Relaxed crystal structures

VN (P63mc), relaxed in r2SCAN:
{"group": "P6_3mc", "cell": {"a": 2.992, "c": 5.444}, "sites": [["V", "2b", "1/3", "2/3", 0], ["N", "2b", "1/3", "2/3", 0.3409]]}

CeN (P63mc), relaxed in r2SCAN:
{"group": "P6_3mc", "cell": {"a": 4.07, "c": 5.486}, "sites": [["Ce", "2b", "1/3", "2/3", 0], ["N", "2b", "1/3", "2/3", 0.4405]]}

CeC (P63mc), no spin, relaxed in r2SCAN:
{"group": "P6_3mc", "cell": {"a": 4.086, "c": 5.657}, "sites": [["Ce", "2b", "1/3", "2/3", 0], ["C", "2b", "1/3", "2/3", 0.4358]]}

BiN (P63mc), relaxed in r2SCAN:
{"group": "P6_3mc", "cell": {"a": 3.555, "c": 7.666}, "sites": [["Bi", "2b", "1/3", "2/3", 0], ["N", "2b", "1/3", "2/3", 0.3672]]}

BiN (R3m), relaxed in r2SCAN:
{"group": "R3m", "cell": {"a": 3.564, "c": 9.887}, "sites": [["Bi", "3a", 0, 0, 0], ["N", "3a", 0, 0, 0.4405]]}
